Relaxed point defects in Ga3AlN4 (Cm)

Each is one defect in a periodic cell, named by the atoms that it adds and removes. Nearby atoms may have rearranged, and its site needn't be the most stable one. Unless it was free, the lattice is the bulk crystal's, which may come from another functional.

Zn in place of one Al atom (Al8Ga27N36Zn, charge -1), relaxed in r2SCAN:
72
Lattice="0 -9.4907 0 9.0704 0 4.8358 -8.3997 -4.7454 4.8317" pbc="T T T"
Ga 0.002 -6.328 0.001
Ga 0.001 -3.16 0.001
N -1.462 -9.49 1.279
N -1.468 -6.335 1.272
N -1.468 -3.154 1.273
Ga -1.298 -7.906 2.4
Ga -1.297 -4.745 2.396
Ga -1.298 -1.582 2.4
Ga -4.422 -11.072 2.815
Ga 1.4 -9.491 2.815
Ga -4.421 -7.913 2.815
Ga 1.4 -6.32 2.805
Ga -4.423 -4.747 2.814
Ga 1.399 -3.173 2.805
N 0.42 -4.747 3.234
N -5.426 -9.493 3.35
N -5.407 -12.65 3.364
N 0.406 -11.073 3.355
N 6.224 -9.492 3.363
N 0.406 -7.911 3.355
N -5.406 -6.337 3.365
N 6.215 -6.32 3.37
N 6.213 -3.173 3.371
N -2.711 -11.065 3.719
N 3.114 -9.489 3.732
N -2.71 -7.913 3.719
N 3.116 -6.326 3.726
N -2.706 -4.744 3.729
N 3.115 -3.163 3.727
Ga -2.567 -12.649 4.84
Ga -2.564 -9.489 4.832
Ga 3.245 -7.903 4.835
Ga -2.568 -6.329 4.84
Ga 3.257 -4.744 4.842
Ga 3.245 -1.585 4.835
Al -5.713 -12.657 5.222
Al 0.1 -11.079 5.23
Al -5.718 -9.491 5.219
Al 5.93 -9.492 5.226
Al 0.101 -7.907 5.23
Al -5.713 -6.327 5.222
Al 5.928 -6.327 5.23
Zn 0.116 -4.751 5.227
Al 5.928 -3.166 5.23
N -6.639 -11.081 5.7
N -0.819 -9.493 5.72
N -6.64 -7.903 5.7
N 4.997 -7.912 5.722
N -6.649 -4.747 5.716
N 5.017 -4.747 5.728
N 4.996 -1.582 5.722
N -0.885 -12.56 5.755
N -0.886 -6.426 5.755
N -4.048 -12.655 6.118
N 1.786 -11.072 6.115
N -4.038 -9.49 6.108
N 1.786 -7.909 6.116
N -4.048 -6.324 6.118
N 1.899 -4.746 6.172
Ga -3.878 -11.072 7.232
Ga 1.94 -9.491 7.23
Ga -3.879 -7.907 7.232
Ga 1.955 -6.322 7.235
Ga -3.876 -4.744 7.235
Ga 1.954 -3.17 7.235
Ga -1.179 -12.647 7.64
Ga -1.183 -9.491 7.645
Ga -1.179 -6.336 7.641
N 0.539 -12.652 8.562
N 0.535 -9.489 8.562
N 0.539 -6.327 8.561
Ga 0.67 -4.744 9.661
